Relaxed surfaces of ZnOsO4 (Cmmm)

Miller indices refer to the conventional cell with roughly a = 6.4 Å, b = 6.5 Å, c = 3.1 Å. A slab's termination, or an adsorbate's site, needn't be the most stable one. Unless it was free, the lattice is the bulk crystal's, which may come from another functional.

A (010) slab (12 O, 3 Os and 3 Zn atoms), relaxed in RPBE:
18
Lattice="3.1909 0 0 0 6.5892 0 0 0 23.4292" pbc="T T F"
O 0 0 7.124
Os 1.595 0 8.278
O 1.595 1.884 8.254
O 1.595 4.705 8.254
Zn 0 3.295 8.496
O 0 0 9.536
O 0 3.295 10.499
Zn 0 0 11.715
O 1.595 1.461 11.715
Os 1.595 3.295 11.715
O 1.595 5.129 11.715
O 0 3.295 12.93
O 0 0 13.893
Zn 0 3.295 14.934
Os 1.595 0 15.151
O 1.595 1.884 15.176
O 1.595 4.705 15.176
O 0 0 16.305

A (010) slab with H2O added as an adsorbate (2 H, 25 O, 6 Os and 6 Zn atoms), relaxed in RPBE with the first 22 atoms held:
39
Lattice="6.3817 0 0 0 6.5892 0 0 0 23.4292" pbc="T T F"
O 0 0 5.874
O 3.191 0 5.874
Os 1.595 0 7.028
Os 4.786 0 7.028
O 1.595 1.884 7.004
O 4.786 1.884 7.004
O 1.595 4.705 7.004
O 4.786 4.705 7.004
Zn 0 3.295 7.246
Zn 3.191 3.295 7.246
O 0 0 8.286
O 3.191 0 8.286
O 0 3.295 9.249
O 3.191 3.295 9.249
Zn 0 0 10.465
Zn 3.191 0 10.465
O 1.595 1.461 10.465
O 4.786 1.461 10.465
Os 1.595 3.295 10.465
Os 4.786 3.295 10.465
O 1.595 5.129 10.465
O 4.786 5.129 10.465
O 3.196 3.289 11.7
O 6.378 3.292 11.672
O 3.201 0.01 12.619
O 6.357 6.561 12.597
Zn 6.375 3.691 13.604
Os 4.778 0.172 13.841
O 1.535 1.952 13.788
Zn 3.182 3.606 13.757
Os 1.562 0.167 13.856
O 4.868 1.957 13.856
O 1.6 4.831 13.875
O 4.778 4.823 13.948
O 3.171 0.116 15.044
O 0.01 6.583 15.024
H 3.159 1.97 15.929
O 3.075 2.951 15.921
H 3.835 3.285 16.426

A (010) slab (24 O, 6 Os and 6 Zn atoms), relaxed in RPBE with the first 22 atoms held:
36
Lattice="6.3817 0 0 0 6.5892 0 0 0 23.4292" pbc="T T F"
O 0 0 5.874
O 3.191 0 5.874
Os 1.595 0 7.028
Os 4.786 0 7.028
O 1.595 1.884 7.004
O 4.786 1.884 7.004
O 1.595 4.705 7.004
O 4.786 4.705 7.004
Zn 0 3.295 7.246
Zn 3.191 3.295 7.246
O 0 0 8.286
O 3.191 0 8.286
O 0 3.295 9.249
O 3.191 3.295 9.249
Zn 0 0 10.465
Zn 3.191 0 10.465
O 1.595 1.461 10.465
O 4.786 1.461 10.465
Os 1.595 3.295 10.465
Os 4.786 3.295 10.465
O 1.595 5.129 10.465
O 4.786 5.129 10.465
O 0.001 3.284 11.683
O 3.19 3.284 11.683
O 0.002 0.038 12.64
O 3.188 0.039 12.64
Zn 3.19 3.693 13.64
Zn 6.381 3.691 13.641
Os 1.595 0.2 13.892
Os 4.786 0.2 13.895
O 1.594 1.992 13.94
O 4.786 1.994 13.93
O 1.594 4.827 13.917
O 4.785 4.827 13.906
O 3.194 0.007 15.044
O 6.376 0.006 15.044
